Relaxed surfaces of AlCo5Si2 (R-3m)

Miller indices refer to the conventional cell with roughly a = 3.9 Å, c = 19.3 Å. A slab's termination, or an adsorbate's site, needn't be the most stable one. Unless it was free, the lattice is the bulk crystal's, which may come from another functional.

A (01-18) slab (6 Al, 30 Co and 12 Si atoms, net moment 36 μB), relaxed in r2SCAN:
48
Lattice="3.9245 0 0 0 11.1129 0 0 0 23.8794" pbc="T T F"
Al 0 5.571 6.835
Si 0 2.76 7.038
Co 1.962 4.131 7.03
Co 1.962 7.019 7.04
Si 0 8.387 7.046
Co 0 0.008 7.057
Co 1.962 1.388 7.066
Co 1.962 9.765 7.087
Si 1.962 5.568 8.901
Si 1.962 0.037 8.985
Co 0 1.406 9.018
Al 1.962 2.808 8.981
Co 0 4.216 8.997
Co 0 6.964 8.998
Co 1.962 8.356 8.959
Co 0 9.731 9.02
Si 0 2.821 10.948
Co 1.962 6.95 10.925
Si 0 8.349 10.948
Co 1.962 9.746 10.945
Al 0 0.029 10.979
Co 1.962 1.429 10.971
Co 1.962 4.212 10.964
Co 0 5.588 10.954
Si 1.962 0.043 12.932
Co 1.962 2.804 12.926
Co 0 4.18 12.915
Si 1.962 5.571 12.931
Co 0 6.963 12.908
Al 1.962 8.363 12.9
Co 0 9.758 12.934
Co 0 1.442 12.955
Co 0 0.036 14.921
Co 1.962 1.428 14.882
Co 1.962 4.176 14.883
Al 0 5.584 14.898
Co 1.962 6.985 14.861
Si 0 8.354 14.895
Co 1.962 9.774 14.86
Si 0 2.823 14.978
Si 1.962 0.005 16.833
Co 0 1.373 16.839
Co 0 4.261 16.849
Si 1.962 5.632 16.841
Co 0 7.003 16.814
Co 1.962 8.383 16.822
Co 0 9.739 16.792
Al 1.962 2.82 17.044

A (11-20) slab (6 Al, 30 Co and 12 Si atoms, net moment 37.6 μB), relaxed in r2SCAN:
48
Lattice="6.7975 0 0 2.2658 6.4306 0 0 0 23.8314" pbc="T T F"
Al 0 0 6.855
Co 4.5 0.819 7.011
Si 2.285 1.606 7
Co 4.532 3.215 6.998
Si 6.778 4.824 7
Co 4.564 5.612 7.011
Co 6.825 2.431 7.069
Co 2.238 4 7.069
Si 5.655 1.57 8.915
Si 3.408 4.86 8.915
Al 3.399 0 8.956
Co 1.127 0.826 8.981
Co 3.4 2.435 8.989
Co 1.133 3.215 8.955
Co 5.663 3.995 8.989
Co 7.936 5.604 8.981
Al 0 0 10.935
Co 4.531 0.821 10.93
Si 2.274 1.601 10.938
Co 6.792 2.429 10.919
Co 2.272 4.001 10.919
Si 6.789 4.83 10.938
Co 4.532 5.61 10.93
Co 4.532 3.215 10.953
Al 3.399 0 12.897
Co 1.132 0.821 12.902
Si 5.673 1.601 12.893
Co 3.393 2.429 12.912
Co 1.133 3.215 12.878
Co 5.671 4.001 12.912
Si 3.39 4.83 12.893
Co 7.931 5.61 12.902
Co 4.526 0.826 14.85
Co 6.799 2.435 14.842
Co 2.264 3.995 14.842
Co 4.538 5.604 14.85
Al 0 0 14.876
Si 2.256 1.57 14.916
Co 4.532 3.215 14.877
Si 6.807 4.86 14.916
Co 1.101 0.819 16.821
Si 5.684 1.606 16.831
Co 3.426 2.431 16.763
Co 1.133 3.215 16.834
Co 5.637 4 16.763
Si 3.38 4.824 16.831
Co 7.962 5.612 16.821
Al 3.399 0 16.976

A (01-15) slab (10 Al, 50 Co and 20 Si atoms, net moment 59.9 μB), relaxed in r2SCAN:
80
Lattice="3.9245 0 0 0 17.1395 0 0 0 26.7719" pbc="T T F"
Co 0 7.139 7.208
Co 1.962 5.851 7.474
Co 0 14.355 7.5
Si 0 4.514 7.654
Si 1.962 13.064 7.72
Co 1.962 3.244 8.014
Co 0 11.787 8.05
Al 0 1.821 8.089
Al 1.962 10.346 8.058
Co 1.962 0.471 8.615
Co 0 9.059 8.613
Si 1.962 7.773 8.831
Si 0 16.283 8.93
Co 1.962 14.954 9.207
Co 0 6.32 9.297
Co 1.962 4.982 9.578
Co 0 13.576 9.569
Co 0 3.638 9.905
Co 1.962 12.212 9.919
Si 1.962 2.268 10.137
Si 0 10.85 10.168
Co 0 0.969 10.509
Co 1.962 9.537 10.508
Al 0 8.173 10.826
Al 1.962 16.738 10.819
Co 1.962 6.802 11.141
Co 0 15.368 11.147
Si 1.962 14.039 11.446
Si 0 5.43 11.491
Co 1.962 4.066 11.796
Co 0 12.644 11.785
Co 0 2.741 12.114
Co 1.962 11.314 12.119
Co 1.962 1.406 12.436
Co 0 9.986 12.441
Si 0 0.053 12.731
Si 1.962 8.603 12.723
Co 0 7.275 13.068
Co 1.962 15.837 13.072
Al 1.962 5.907 13.386
Al 0 14.476 13.386
Co 0 4.539 13.704
Co 1.962 13.116 13.7
Si 1.962 3.21 14.049
Si 0 11.761 14.041
Co 0 1.827 14.331
Co 1.962 10.407 14.336
Co 1.962 0.499 14.652
Co 0 9.073 14.658
Co 1.962 7.747 14.976
Co 0 16.309 14.987
Si 0 6.383 15.281
Si 1.962 14.914 15.325
Co 1.962 5.012 15.631
Co 0 13.585 15.625
Al 0 3.64 15.946
Al 1.962 12.215 15.953
Co 1.962 2.276 16.264
Co 0 10.844 16.263
Si 0 0.964 16.604
Si 1.962 9.545 16.635
Co 0 8.175 16.867
Co 1.962 16.741 16.853
Co 1.962 6.832 17.194
Co 0 15.377 17.203
Co 0 5.493 17.475
Co 1.962 13.999 17.565
Si 0 12.67 17.841
Si 1.962 4.041 17.941
Co 0 2.754 18.159
Co 1.962 11.342 18.157
Co 0 0.026 18.722
Al 1.962 1.467 18.714
Al 0 9.992 18.683
Co 1.962 8.57 18.758
Si 0 7.3 19.118
Si 1.962 15.889 19.052
Co 1.962 5.962 19.298
Co 0 14.598 19.272
Co 0 4.674 19.564

A (0001) slab (4 Al, 20 Co and 8 Si atoms, net moment 23.6 μB), relaxed in r2SCAN with the first 10 atoms held:
32
Lattice="3.9245 0 0 0 6.7975 0 0 0 26.8813" pbc="T T F"
Co 0 0 11.827
Co 1.962 3.399 11.827
Si 1.962 1.133 12.641
Si 0 4.532 12.641
Co 0 2.266 13.441
Co 1.962 5.665 13.441
Al 0 0 14.255
Al 1.962 3.399 14.255
Co 1.962 1.133 15.069
Co 0 4.532 15.069
Co 0 6.795 7.324
Al 1.962 1.429 7.614
Al 0 4.372 7.7
Co 1.962 5.754 8.544
Co 0 2.223 8.664
Si 1.962 3.445 9.394
Si 0 6.778 9.586
Co 1.962 1.179 10.212
Co 0 4.498 10.199
Co 0 2.274 11.045
Co 1.962 5.67 10.979
Si 0 2.276 15.88
Si 1.962 5.656 15.88
Co 1.962 3.412 16.632
Co 0 6.783 16.654
Co 1.962 1.131 17.45
Co 0 4.51 17.686
Co 0 2.25 18.251
Co 1.962 5.648 18.272
Si 1.962 3.376 18.919
Si 0 6.768 19.005
Co 1.962 1.103 19.656
